Relaxed structures: P63/mmc MnBi(10-10) on Fm-3m Cu(110)

1 cell of MnBi(10-10) on 3 of Cu(110), with [1-210] along [1-1-2]; the film is strained by +3.1% and +2.1% in the plane and −2.9% along its normal. The learned potential PET-MAD placed the film on the substrate, for up to three pairs of terminations. DFT then relaxed up to 6 Å on each side of the interface, with the rest of the substrate held and the rest of the film rigid, and the same atoms of each slab alone.

The interface (8 Bi, 30 Cu and 8 Mn atoms), relaxed in r2SCAN+rVV10:
46
Lattice="2.5239 3.5694 0 -5.0479 3.5694 0 0 0 40.32" pbc="T T F"
Cu -1.258 1.783 7.318
Cu -3.782 5.352 7.318
Cu -1.258 5.352 7.318
Cu -5.044 3.568 8.453
Cu -2.52 3.568 8.453
Cu 0.004 3.568 8.453
Cu -1.257 1.785 9.751
Cu -3.781 5.354 9.751
Cu -1.257 5.354 9.751
Cu -5.046 3.569 10.986
Cu -2.523 3.569 10.986
Cu 0.001 3.569 10.986
Cu -1.262 1.785 12.224
Cu 1.262 1.785 12.224
Cu -1.262 5.354 12.224
Cu 0.002 0.004 13.493
Cu -2.524 3.57 13.479
Cu -0.002 3.566 13.493
Cu -1.262 5.355 14.746
Cu -1.266 1.782 14.75
Cu 1.266 1.789 14.751
Cu 0.001 0.014 16.01
Cu -2.524 3.57 15.987
Cu -0.001 3.557 16.01
Cu -1.282 1.759 17.291
Cu 1.282 1.813 17.291
Cu -1.262 5.355 17.251
Cu -0.02 0.124 18.541
Cu 0.019 3.448 18.541
Cu -2.524 3.57 18.462
Bi -1.262 5.356 20.108
Mn -1.168 2.562 20.76
Mn -3.881 4.581 20.759
Bi 1.261 3.571 22.089
Bi -2.526 3.572 23.285
Mn -0.01 4.468 24.528
Mn -2.517 6.245 24.529
Bi -0.001 1.787 25.743
Bi -1.263 5.357 26.943
Mn -1.263 2.68 28.143
Mn -3.787 4.464 28.143
Bi 1.261 3.572 29.343
Bi -2.525 3.572 30.543
Mn -0.001 4.464 31.743
Mn -2.525 6.249 31.743
Bi -0.001 1.787 32.944

The strained slab of P63/mmc MnBi(10-10) alone (8 Bi and 8 Mn atoms), relaxed in r2SCAN+rVV10:
16
Lattice="2.5239 3.5694 0 -5.0479 3.5694 0 0 0 26.88" pbc="T T F"
Bi -1.261 5.357 6.854
Mn -1.336 2.733 8.078
Mn -3.71 4.411 8.079
Bi 1.263 3.572 9.071
Bi -2.523 3.572 10.547
Mn 0.022 4.449 11.612
Mn -2.545 6.264 11.612
Bi 0 1.787 12.84
Bi -1.262 5.356 14.04
Mn -1.262 2.679 15.24
Mn -3.786 4.464 15.24
Bi 1.262 3.572 16.44
Bi -2.524 3.572 17.64
Mn 0 4.464 18.84
Mn -2.524 6.249 18.84
Bi 0 1.787 20.04
